Relaxed structures: amorphous Nb0.8Er0.2O2.3 on GaN

The learned potential PET-MAD made the insulator by melting and quenching. DFT then relaxed each cell, the stacks only partly.

A periodic stack with two interfaces, and hydrogen caps where the channel is cut (Er6Ga120H18N120Nb24O78), relaxed in r2SCAN:
366
Lattice="9.5674 5.5237 0 -9.5674 5.5237 0 0 0 48.353" pbc="T T T"
Ga 1.588 2.793 -0.003
Ga 4.77 2.783 0.01
Ga -1.583 8.321 0.03
Ga -6.377 5.512 0.299
N -3.144 1.851 0.624
N 0.025 1.856 0.643
N -4.763 4.576 0.581
N -1.58 4.623 0.587
N 4.794 4.613 0.614
N 7.98 4.617 0.648
N -6.375 7.365 0.645
N -3.203 7.375 0.639
N -0.004 7.381 0.629
N 1.6 10.103 0.629
N 1.595 4.627 0.667
N 3.202 7.36 0.652
Ga -3.177 1.84 2.565
Ga -0.001 1.845 2.573
Ga 3.187 1.862 2.625
Ga -4.763 4.585 2.599
Ga -1.585 4.602 2.558
Ga 1.595 4.613 2.589
Ga 4.787 4.613 2.569
Ga 7.968 4.609 2.579
Ga -3.19 7.369 2.586
Ga -0.002 7.363 2.581
Ga 3.191 7.361 2.58
Ga 1.573 10.113 2.608
N 0 0 3.237
N -4.784 2.762 3.237
N -1.595 2.762 3.237
N 1.595 2.762 3.237
N 4.784 2.762 3.237
N -6.378 5.524 3.237
N -3.189 5.524 3.237
N 0 5.524 3.237
N 3.189 5.524 3.237
N 6.378 5.524 3.237
N -1.595 8.286 3.237
N 1.595 8.286 3.237
Ga 0 0 5.194
Ga -4.784 2.762 5.194
Ga -1.595 2.762 5.194
Ga 1.595 2.762 5.194
Ga 4.784 2.762 5.194
Ga -6.378 5.524 5.194
Ga -3.189 5.524 5.194
Ga 0 5.524 5.194
Ga 3.189 5.524 5.194
Ga 6.378 5.524 5.194
Ga -1.595 8.286 5.194
Ga 1.595 8.286 5.194
N -3.189 1.841 5.835
N 0 1.841 5.835
N 3.189 1.841 5.835
N -7.973 4.603 5.835
N -4.784 4.603 5.835
N -1.595 4.603 5.835
N 1.595 4.603 5.835
N 4.784 4.603 5.835
N 7.973 4.603 5.835
N -3.189 7.365 5.835
N 0 7.365 5.835
N 3.189 7.365 5.835
Ga -3.189 1.841 7.792
Ga 0 1.841 7.792
Ga 3.189 1.841 7.792
Ga -7.973 4.603 7.792
Ga -4.784 4.603 7.792
Ga -1.595 4.603 7.792
Ga 1.595 4.603 7.792
Ga 4.784 4.603 7.792
Ga 7.973 4.603 7.792
Ga -3.189 7.365 7.792
Ga 0 7.365 7.792
Ga 3.189 7.365 7.792
N 0 0 8.432
N -4.784 2.762 8.432
N -1.595 2.762 8.432
N 1.595 2.762 8.432
N 4.784 2.762 8.432
N -6.378 5.524 8.432
N -3.189 5.524 8.432
N 0 5.524 8.432
N 3.189 5.524 8.432
N 6.378 5.524 8.432
N -1.595 8.286 8.432
N 1.595 8.286 8.432
Ga 0 0 10.389
Ga -4.784 2.762 10.389
Ga -1.595 2.762 10.389
Ga 1.595 2.762 10.389
Ga 4.784 2.762 10.389
Ga -6.378 5.524 10.389
Ga -3.189 5.524 10.389
Ga 0 5.524 10.389
Ga 3.189 5.524 10.389
Ga 6.378 5.524 10.389
Ga -1.595 8.286 10.389
Ga 1.595 8.286 10.389
N -3.189 1.841 11.029
N 0 1.841 11.029
N 3.189 1.841 11.029
N -7.973 4.603 11.029
N -4.784 4.603 11.029
N -1.595 4.603 11.029
N 1.595 4.603 11.029
N 4.784 4.603 11.029
N 7.973 4.603 11.029
N -3.189 7.365 11.029
N 0 7.365 11.029
N 3.189 7.365 11.029
H -3.189 1.841 12.049
H 0 1.841 12.049
H 3.189 1.841 12.049
H -7.973 4.603 12.049
H -1.595 4.603 12.049
H 4.784 4.603 12.049
H -3.189 7.365 12.049
H 0 7.365 12.049
H 3.189 7.365 12.049
H -3.189 1.841 16.009
H 0 1.841 16.009
H 3.189 1.841 16.009
H -7.973 4.603 16.009
H -1.595 4.603 16.009
H 4.784 4.603 16.009
H -3.189 7.365 16.009
H 0 7.365 16.009
H 3.189 7.365 16.009
N -3.189 1.841 17.029
N 0 1.841 17.029
N 3.189 1.841 17.029
N -7.973 4.603 17.029
N -4.784 4.603 17.029
N -1.595 4.603 17.029
N 1.595 4.603 17.029
N 4.784 4.603 17.029
N 7.973 4.603 17.029
N -3.189 7.365 17.029
N 0 7.365 17.029
N 3.189 7.365 17.029
Ga 0 0 17.669
Ga -4.784 2.762 17.669
Ga -1.595 2.762 17.669
Ga 1.595 2.762 17.669
Ga 4.784 2.762 17.669
Ga -6.378 5.524 17.669
Ga -3.189 5.524 17.669
Ga 0 5.524 17.669
Ga 3.189 5.524 17.669
Ga 6.378 5.524 17.669
Ga -1.595 8.286 17.669
Ga 1.595 8.286 17.669
N 0 0 19.626
N -4.784 2.762 19.626
N -1.595 2.762 19.626
N 1.595 2.762 19.626
N 4.784 2.762 19.626
N -6.378 5.524 19.626
N -3.189 5.524 19.626
N 0 5.524 19.626
N 3.189 5.524 19.626
N 6.378 5.524 19.626
N -1.595 8.286 19.626
N 1.595 8.286 19.626
Ga -3.189 1.841 20.266
Ga 0 1.841 20.266
Ga 3.189 1.841 20.266
Ga -7.973 4.603 20.266
Ga -4.784 4.603 20.266
Ga -1.595 4.603 20.266
Ga 1.595 4.603 20.266
Ga 4.784 4.603 20.266
Ga 7.973 4.603 20.266
Ga -3.189 7.365 20.266
Ga 0 7.365 20.266
Ga 3.189 7.365 20.266
N -3.189 1.841 22.223
N 0 1.841 22.223
N 3.189 1.841 22.223
N -7.973 4.603 22.223
N -4.784 4.603 22.223
N -1.595 4.603 22.223
N 1.595 4.603 22.223
N 4.784 4.603 22.223
N 7.973 4.603 22.223
N -3.189 7.365 22.223
N 0 7.365 22.223
N 3.189 7.365 22.223
Ga 0 0 22.863
Ga -4.784 2.762 22.863
Ga -1.595 2.762 22.863
Ga 1.595 2.762 22.863
Ga 4.784 2.762 22.863
Ga -6.378 5.524 22.863
Ga -3.189 5.524 22.863
Ga 0 5.524 22.863
Ga 3.189 5.524 22.863
Ga 6.378 5.524 22.863
Ga -1.595 8.286 22.863
Ga 1.595 8.286 22.863
N 0 0 24.82
N -4.784 2.762 24.82
N -1.595 2.762 24.82
N 1.595 2.762 24.82
N 4.784 2.762 24.82
N -6.378 5.524 24.82
N -3.189 5.524 24.82
N 0 5.524 24.82
N 3.189 5.524 24.82
N 6.378 5.524 24.82
N -1.595 8.286 24.82
N 1.595 8.286 24.82
Ga -1.592 10.127 25.429
Ga -3.185 1.844 25.459
Ga -0.01 1.843 25.462
Ga 3.185 1.848 25.474
Ga -7.96 4.602 25.479
Ga -4.781 4.607 25.481
Ga -1.601 4.603 25.49
Ga 1.594 4.605 25.472
Ga 4.765 4.604 25.479
Ga -3.188 7.355 25.485
Ga 0 7.357 25.464
Ga 3.192 7.363 25.482
N -1.589 10.122 27.346
N -0.036 1.83 27.408
N 3.171 1.876 27.436
N -4.781 4.606 27.431
N 1.577 4.599 27.407
N 4.723 4.609 27.447
N 0 7.335 27.415
N 6.376 7.349 27.404
N 3.194 7.367 27.448
N -7.93 4.599 27.453
N -1.619 4.587 27.452
N -3.185 7.34 27.457
Ga -4.77 2.758 28.049
Ga 1.55 2.765 28.039
Ga 6.371 5.506 27.968
Ga -1.575 8.295 28.002
Ga -0.004 11.04 27.993
Ga -1.628 2.737 28.1
Ga 4.783 2.768 28.056
Ga -0.014 5.491 28.078
Ga 3.127 5.536 28.144
Ga -6.345 5.561 28.096
Ga 1.592 8.262 28.051
Ga -3.196 5.485 28.156
O 1.138 2.82 29.839
O 6.395 5.185 29.757
O -1.445 8.541 29.84
O 0.113 10.781 29.807
O -4.536 2.789 29.866
O -0.016 5.313 29.933
O 2.698 5.716 29.936
O -5.944 5.976 29.86
O 1.321 8.084 29.908
O -4.437 8.219 29.924
O -1.709 2.848 29.97
O -3.303 5.365 30.051
Nb -2.98 9.278 30.923
Nb -0.113 3.571 30.965
Nb -4.561 6.479 31.023
Nb 0.187 9.353 30.975
Nb 1.463 6.39 31.224
Nb -3.559 3.235 31.377
O -3.097 7.542 31.939
O 1.753 9.933 31.945
O 0.078 7.611 32.039
O -1.352 9.649 32.133
O -4.737 4.628 32.173
O 0.585 5.046 32.248
O -1.863 3.692 32.253
O 5.717 4.752 32.269
O 0.632 2.657 32.518
O 2.779 6.742 32.535
O -5.782 6.872 32.53
O 5.459 7.394 32.465
O 3.243 4.133 32.757
Nb 4.371 5.695 33.1
Nb -6.581 5.014 33.17
Nb 2.382 2.66 33.592
Nb -1.432 7.982 33.608
Er -0.693 4.255 34.003
O -1.495 6.236 33.989
O -7.65 6.313 33.952
O -2.903 8.712 34.585
O 2.76 9.452 34.621
O -0.044 8.512 34.724
O 4.758 5.335 34.835
O 1.203 3.613 34.88
O 3.459 2.799 35.176
O -9.169 5.488 35.996
Nb 1.165 9.495 36.008
Nb 5.466 3.667 36.081
O -1.369 4.232 36.081
Nb 2.21 3.669 36.651
O -4.138 7.345 36.715
O 1.072 5.186 37.099
O 3.91 4.211 37.225
O 6.705 4.175 37.264
O -6.975 4.387 37.361
Nb -0.78 5.043 37.586
O 0.388 8.787 37.696
O 1.534 2.475 37.785
O -1.505 6.788 37.898
Nb -3.595 6.54 38.318
O -2.889 4.686 38.414
Er -1.427 8.957 38.901
Nb 1.573 10.016 38.935
O -0.571 3.908 39.059
O -5.097 5.901 39.12
O -0.208 10.811 39.218
Er 0.254 1.891 39.636
O -3.191 7.76 39.664
O -7.381 6.063 39.836
Nb -2.562 3.855 40.2
O 2.032 8.972 40.373
O -1.846 2.216 40.458
O -4.435 3.953 40.802
Nb -5.723 5.381 40.956
O -0.968 8.527 41.095
O -1.92 5.215 41.216
O 1.026 2.176 41.627
O -4.727 6.627 41.714
Er -2.524 7.178 41.801
Er 0.726 9.137 42.279
O -7.103 5.27 42.395
Nb 1.362 1.294 43.14
O 0.046 10.924 43.407
O 0.683 7.615 43.814
O -2.937 7.525 43.909
O 2.848 2.174 44.061
O -1.36 4.799 44.192
O 6.337 6.905 44.16
O 0.127 2.321 44.289
O 3.309 7.06 44.381
O 4.561 4.587 44.534
O 1.601 4.745 44.477
Er -1.274 0.788 45.131
Nb 1.646 6.777 45.14
Nb 3.082 3.692 45.209
Nb -0.266 4.015 45.252
Nb 5.01 6.479 45.278
Nb -3.218 7.449 45.691
O 0.008 0.023 46.53
O -1.317 2.863 46.457
O 3.216 5.471 46.493
O 0.19 5.58 46.454
O 6.439 5.622 46.459
O -3.251 5.768 46.476
O 4.869 7.913 46.514
O 1.637 8.01 46.526
O -4.857 8.213 46.457
O -1.83 8.29 46.536
O 1.851 3.021 46.569
Ga 0.004 0.014 48.288
Ga -1.558 2.765 48.296
Ga -3.17 5.534 48.321
Ga 3.179 5.527 48.321
Ga 6.408 5.53 48.29
Ga 0.033 5.554 48.308
Ga 4.802 8.219 48.294
Ga 1.614 8.257 48.33

A periodic stack with two interfaces, and hydrogen caps where the channel is cut (Er6Ga120H18N120Nb24O78), relaxed in r2SCAN:
366
Lattice="9.5674 5.5237 0 -9.5674 5.5237 0 0 0 51.6311" pbc="T T T"
Ga -1.625 2.763 0.042
Ga 0.013 5.504 0.048
Ga 6.36 5.531 0.002
Ga 3.177 5.488 0.068
Ga 1.635 8.275 0.052
Ga 4.785 8.255 0.227
N -0.013 1.804 0.549
N 7.989 4.618 0.547
N -7.964 4.616 0.612
N -4.758 4.619 0.642
N -1.609 4.61 0.635
N -6.362 7.366 0.565
N -3.18 7.391 0.649
N 0.02 7.364 0.624
N 1.592 4.557 0.679
N 4.792 4.587 0.65
N 3.175 7.318 0.719
N 6.384 7.339 0.729
Ga 0.002 1.827 2.536
Ga 7.982 4.61 2.535
Ga 3.193 1.847 2.553
Ga -7.978 4.613 2.566
Ga -4.778 4.62 2.598
Ga -1.601 4.606 2.587
Ga 1.593 4.592 2.601
Ga 4.789 4.598 2.59
Ga -3.189 7.374 2.58
Ga 0 7.367 2.583
Ga 3.177 7.353 2.64
Ga 6.386 7.355 2.641
N 0 0 3.237
N -4.784 2.762 3.237
N -1.595 2.762 3.237
N 1.595 2.762 3.237
N 4.784 2.762 3.237
N -6.378 5.524 3.237
N -3.189 5.524 3.237
N 0 5.524 3.237
N 3.189 5.524 3.237
N 6.378 5.524 3.237
N -1.595 8.286 3.237
N 1.595 8.286 3.237
Ga 0 0 5.194
Ga -4.784 2.762 5.194
Ga -1.595 2.762 5.194
Ga 1.595 2.762 5.194
Ga 4.784 2.762 5.194
Ga -6.378 5.524 5.194
Ga -3.189 5.524 5.194
Ga 0 5.524 5.194
Ga 3.189 5.524 5.194
Ga 6.378 5.524 5.194
Ga -1.595 8.286 5.194
Ga 1.595 8.286 5.194
N -3.189 1.841 5.835
N 0 1.841 5.835
N 3.189 1.841 5.835
N -7.973 4.603 5.835
N -4.784 4.603 5.835
N -1.595 4.603 5.835
N 1.595 4.603 5.835
N 4.784 4.603 5.835
N 7.973 4.603 5.835
N -3.189 7.365 5.835
N 0 7.365 5.835
N 3.189 7.365 5.835
Ga -3.189 1.841 7.792
Ga 0 1.841 7.792
Ga 3.189 1.841 7.792
Ga -7.973 4.603 7.792
Ga -4.784 4.603 7.792
Ga -1.595 4.603 7.792
Ga 1.595 4.603 7.792
Ga 4.784 4.603 7.792
Ga 7.973 4.603 7.792
Ga -3.189 7.365 7.792
Ga 0 7.365 7.792
Ga 3.189 7.365 7.792
N 0 0 8.432
N -4.784 2.762 8.432
N -1.595 2.762 8.432
N 1.595 2.762 8.432
N 4.784 2.762 8.432
N -6.378 5.524 8.432
N -3.189 5.524 8.432
N 0 5.524 8.432
N 3.189 5.524 8.432
N 6.378 5.524 8.432
N -1.595 8.286 8.432
N 1.595 8.286 8.432
Ga 0 0 10.389
Ga -4.784 2.762 10.389
Ga -1.595 2.762 10.389
Ga 1.595 2.762 10.389
Ga 4.784 2.762 10.389
Ga -6.378 5.524 10.389
Ga -3.189 5.524 10.389
Ga 0 5.524 10.389
Ga 3.189 5.524 10.389
Ga 6.378 5.524 10.389
Ga -1.595 8.286 10.389
Ga 1.595 8.286 10.389
N -3.189 1.841 11.029
N 0 1.841 11.029
N 3.189 1.841 11.029
N -7.973 4.603 11.029
N -4.784 4.603 11.029
N -1.595 4.603 11.029
N 1.595 4.603 11.029
N 4.784 4.603 11.029
N 7.973 4.603 11.029
N -3.189 7.365 11.029
N 0 7.365 11.029
N 3.189 7.365 11.029
H -3.189 1.841 12.049
H 0 1.841 12.049
H 3.189 1.841 12.049
H -7.973 4.603 12.049
H -1.595 4.603 12.049
H 4.784 4.603 12.049
H -3.189 7.365 12.049
H 0 7.365 12.049
H 3.189 7.365 12.049
H -3.189 1.841 16.009
H 0 1.841 16.009
H 3.189 1.841 16.009
H -7.973 4.603 16.009
H -1.595 4.603 16.009
H 4.784 4.603 16.009
H -3.189 7.365 16.009
H 0 7.365 16.009
H 3.189 7.365 16.009
N -3.189 1.841 17.029
N 0 1.841 17.029
N 3.189 1.841 17.029
N -7.973 4.603 17.029
N -4.784 4.603 17.029
N -1.595 4.603 17.029
N 1.595 4.603 17.029
N 4.784 4.603 17.029
N 7.973 4.603 17.029
N -3.189 7.365 17.029
N 0 7.365 17.029
N 3.189 7.365 17.029
Ga 0 0 17.669
Ga -4.784 2.762 17.669
Ga -1.595 2.762 17.669
Ga 1.595 2.762 17.669
Ga 4.784 2.762 17.669
Ga -6.378 5.524 17.669
Ga -3.189 5.524 17.669
Ga 0 5.524 17.669
Ga 3.189 5.524 17.669
Ga 6.378 5.524 17.669
Ga -1.595 8.286 17.669
Ga 1.595 8.286 17.669
N 0 0 19.626
N -4.784 2.762 19.626
N -1.595 2.762 19.626
N 1.595 2.762 19.626
N 4.784 2.762 19.626
N -6.378 5.524 19.626
N -3.189 5.524 19.626
N 0 5.524 19.626
N 3.189 5.524 19.626
N 6.378 5.524 19.626
N -1.595 8.286 19.626
N 1.595 8.286 19.626
Ga -3.189 1.841 20.266
Ga 0 1.841 20.266
Ga 3.189 1.841 20.266
Ga -7.973 4.603 20.266
Ga -4.784 4.603 20.266
Ga -1.595 4.603 20.266
Ga 1.595 4.603 20.266
Ga 4.784 4.603 20.266
Ga 7.973 4.603 20.266
Ga -3.189 7.365 20.266
Ga 0 7.365 20.266
Ga 3.189 7.365 20.266
N -3.189 1.841 22.223
N 0 1.841 22.223
N 3.189 1.841 22.223
N -7.973 4.603 22.223
N -4.784 4.603 22.223
N -1.595 4.603 22.223
N 1.595 4.603 22.223
N 4.784 4.603 22.223
N 7.973 4.603 22.223
N -3.189 7.365 22.223
N 0 7.365 22.223
N 3.189 7.365 22.223
Ga 0 0 22.863
Ga -4.784 2.762 22.863
Ga -1.595 2.762 22.863
Ga 1.595 2.762 22.863
Ga 4.784 2.762 22.863
Ga -6.378 5.524 22.863
Ga -3.189 5.524 22.863
Ga 0 5.524 22.863
Ga 3.189 5.524 22.863
Ga 6.378 5.524 22.863
Ga -1.595 8.286 22.863
Ga 1.595 8.286 22.863
N 0 0 24.82
N -4.784 2.762 24.82
N -1.595 2.762 24.82
N 1.595 2.762 24.82
N 4.784 2.762 24.82
N -6.378 5.524 24.82
N -3.189 5.524 24.82
N 0 5.524 24.82
N 3.189 5.524 24.82
N 6.378 5.524 24.82
N -1.595 8.286 24.82
N 1.595 8.286 24.82
Ga 1.601 4.598 25.447
Ga 7.975 4.614 25.436
Ga -3.196 7.36 25.418
Ga 0.005 7.371 25.428
Ga -0.013 1.838 25.513
Ga -3.18 1.855 25.504
Ga -7.979 4.606 25.47
Ga -4.79 4.595 25.514
Ga -1.607 4.601 25.472
Ga 4.785 4.61 25.475
Ga -6.381 7.356 25.465
Ga 3.2 7.373 25.476
N -3.214 7.373 27.327
N -1.631 4.634 27.431
N 1.597 4.582 27.391
N 4.782 4.635 27.447
N 7.969 4.621 27.357
N -6.391 7.334 27.415
N 0.001 7.383 27.366
N 3.215 7.388 27.43
N 1.562 10.122 27.413
N -0.03 1.833 27.531
N -3.139 1.88 27.48
N -4.804 4.58 27.513
Ga -0.001 5.544 27.938
Ga -1.621 8.289 27.894
Ga 1.61 2.749 28.044
Ga 4.781 2.763 27.998
Ga 3.164 5.539 28.045
Ga 6.412 5.539 28.043
Ga 1.59 8.276 28.022
Ga -6.423 5.502 28.102
Ga -3.219 5.595 28.07
Ga -0.033 10.996 28.115
Ga -1.576 2.845 28.208
Ga 4.815 8.244 28.19
O 0.075 5.627 29.75
O -1.89 8.406 29.686
O -4.826 8.174 29.794
O 1.598 2.691 29.899
O -6.813 5.323 29.932
O 6.698 5.569 29.878
O -3.389 5.81 29.902
O 2.936 5.77 29.85
O 1.615 8.244 29.878
O -0.114 10.548 29.966
O -1.443 3.386 30.099
O 5.113 8.008 30.05
Nb -1.681 9.639 31.032
Nb 1.571 9.959 31.127
Nb -0.283 4.534 31.18
Nb 2.395 6.906 31.236
Nb -4.118 7.191 31.242
Er -3.471 4.111 31.306
Nb 5.735 6.473 31.458
Nb 2.022 2.218 31.642
O -2.64 8.021 32.031
O 3.747 2.479 32.123
O 0.954 6.174 32.078
O 2.606 8.737 32.067
O -0.17 9.128 32.076
O -1.605 5.219 32.227
O -4.564 5.679 32.18
O -8.115 6.038 32.2
O 4.001 6.37 32.179
O -3.046 2.269 32.347
O 6.737 5.065 32.259
O 0.845 3.459 32.37
Er -0.929 7.248 33.543
O -2.395 7.78 34.946
O 0.478 6.89 35.028
Nb -2.342 8.001 36.819
Nb 0.272 6.544 36.879
O -1.528 6.143 37.056
O -0.648 8.509 37.126
O 1.104 4.903 37.22
O 6.245 4.139 37.329
O 3.528 4.085 38.308
O -3.58 7.428 38.322
O 1.358 7.063 38.416
Nb 5.21 3.563 38.808
Nb 2.054 5.33 38.95
O 1.013 4.599 40.083
O 5.798 4.803 40.153
O 3.46 6.111 40.344
O -5.333 7.892 40.443
Nb 4.89 5.912 41.45
O -5.023 5.161 41.846
Nb -5.33 7.015 42.005
O 5.289 7.698 42.056
O 6.609 5.119 42.636
O 4.137 4.877 42.862
O -3.967 7.826 42.952
Nb -4.374 3.832 43.144
O 2.766 1.708 43.228
Nb 5.712 4.147 43.816
O -3.127 5.02 43.754
O -5.782 3.837 44.267
O -0.248 6.643 44.779
O -2.331 8.579 44.807
O -3.556 2.575 44.86
O 1.41 4.005 44.885
Nb 2.529 2.493 44.98
O -0.512 1.912 45.093
O 4.201 3.16 45.134
O 2.656 6.642 45.132
Er -2.359 6.365 45.273
O 6.221 5.236 45.389
Nb 1.121 5.774 45.543
Nb -1.886 2.739 45.796
Er 4.045 8.003 45.928
O -1.565 4.521 46.004
O 2.075 1.408 46.398
Nb -2.147 9.637 46.351
O -0.491 10.33 46.934
O -3.689 6.588 47.129
O -1.526 7.894 47.247
O -2.077 1.616 47.436
O 1.024 5.995 47.43
O 2.435 8.997 47.363
O 0.09 3.316 47.61
O 2.97 4.025 47.591
O 6.072 3.869 47.717
O 4.685 6.325 47.658
Er 0.412 1.18 47.802
O -4.456 3.339 47.78
Er 0.188 8.754 48.425
Nb 4.399 4.672 48.519
Nb 1.163 4.352 48.637
Nb -3.091 7.421 48.611
Nb 6.155 7.453 48.789
Nb -6.13 3.689 48.908
O 0.184 10.799 49.549
O 1.475 2.717 49.709
O 5.022 2.934 49.703
O -6.236 5.322 49.736
O 6.015 5.779 49.797
O -3.166 5.964 49.79
O -1.479 8.198 49.753
O 1.907 8.358 49.839
O -2.155 2.697 49.898
O 3.115 5.174 49.876
O 0.133 5.269 49.879
O 4.608 8.095 50.034
Ga 0.031 11.013 51.393
Ga 1.586 2.744 51.548
Ga -6.36 5.52 51.613
Ga -3.171 5.563 51.59
Ga -4.756 8.293 51.568
Ga -1.583 8.276 51.588
